Relaxed point defects in Ca3In2Si3O12 (Ia-3d)

Each is one defect in a periodic cell, named by the atoms that it adds and removes. Nearby atoms may have rearranged, and its site needn't be the most stable one. Unless it was free, the lattice is the bulk crystal's, which may come from another functional.

One interstitial H atom (Ca12HIn8O48Si12, net moment 1 μB), relaxed in r2SCAN with the lattice free:
81
Lattice="-6.1746 -6.1637 6.13 6.1755 -6.2115 -6.1769 6.2334 -6.1649 6.1882" pbc="T T T"
O 7.299 -8.67 -3.589
Si 4.614 -6.213 -3.096
O 3.577 -5.109 -2.453
O 5.668 -6.86 -2.006
Ca 6.191 -9.276 -1.557
O 8.653 -9.788 -1.093
O 3.732 -8.815 -1.123
O 2.431 -2.596 -1.081
O 1.989 -6.698 -0.71
O 0.682 -10.429 -0.582
Si 3.11 -7.71 -0.083
In 6.184 -12.374 -0.013
Ca 3.09 -10.837 -0.037
Si 9.296 -10.825 0.014
In 6.183 -6.175 -0.028
Ca 3.037 -4.646 0.022
O 5.554 -10.378 0.484
O 6.844 -8.174 0.489
O 0.66 -4.219 0.514
O 2.003 -12.878 0.608
O 8.19 -11.887 0.625
O 4.196 -6.678 0.603
O 2.417 -8.68 1.088
Ca -0.188 -9.426 1.436
Si 6.202 -9.28 1.533
Si 0.023 -3.11 1.543
H 1.495 -7.642 1.691
O -0.511 -11.738 1.928
O 5.685 -13.02 1.965
O 0.861 -7.021 2.178
O 9.808 -13.475 2.442
O 3.59 -11.249 2.388
O 2.696 -5.068 2.506
O 7.292 -9.929 2.588
O 5.095 -8.629 2.567
O -1.093 -3.737 2.589
Ca 1.544 -12.363 3.032
Si 4.635 -12.349 3.045
Ca -1.53 -6.191 3
In 3.153 -15.436 3.059
Ca 7.742 -12.39 3.099
In 3.114 -9.268 3.093
In 9.278 -9.281 3.123
Ca 4.748 -6.174 3.072
Si 1.742 -6.142 3.274
O 7.321 -14.837 3.53
O 1.093 -9.873 3.483
O -1.126 -8.619 3.504
O 3.58 -13.441 3.687
O -3.571 -5.101 3.664
O 2.792 -7.242 3.88
O 5.665 -11.697 4.148
O 6.736 -6.839 4.176
O 0.547 -5.506 4.173
Si 6.218 -15.535 4.537
Si -0.006 -9.241 4.545
Ca 6.187 -9.31 4.642
O 3.744 -9.738 5.065
O 1.965 -11.797 5.432
O 5.457 -14.505 5.536
O -1.98 -6.66 5.484
O -0.637 -10.346 5.596
O 0.639 -8.131 5.575
O 4.265 -5.62 5.576
Si 3.025 -10.753 6.148
Si -3.075 -7.713 6.133
Ca 3.104 -13.875 6.157
In 6.085 -12.424 6.15
Ca 3.174 -7.686 6.202
In 6.251 -6.204 6.169
O 5.592 -8.178 6.684
O 4.061 -11.766 6.872
O 2.392 -9.674 7.229
O -2.418 -8.752 7.228
O 3.726 -15.952 7.265
Ca 0.032 -9.245 7.636
O 0.583 -11.723 8.09
O 2.643 -13.476 8.58
Si 1.613 -12.361 9.205
In 3.134 -9.27 9.223
O -1.028 -9.972 9.635
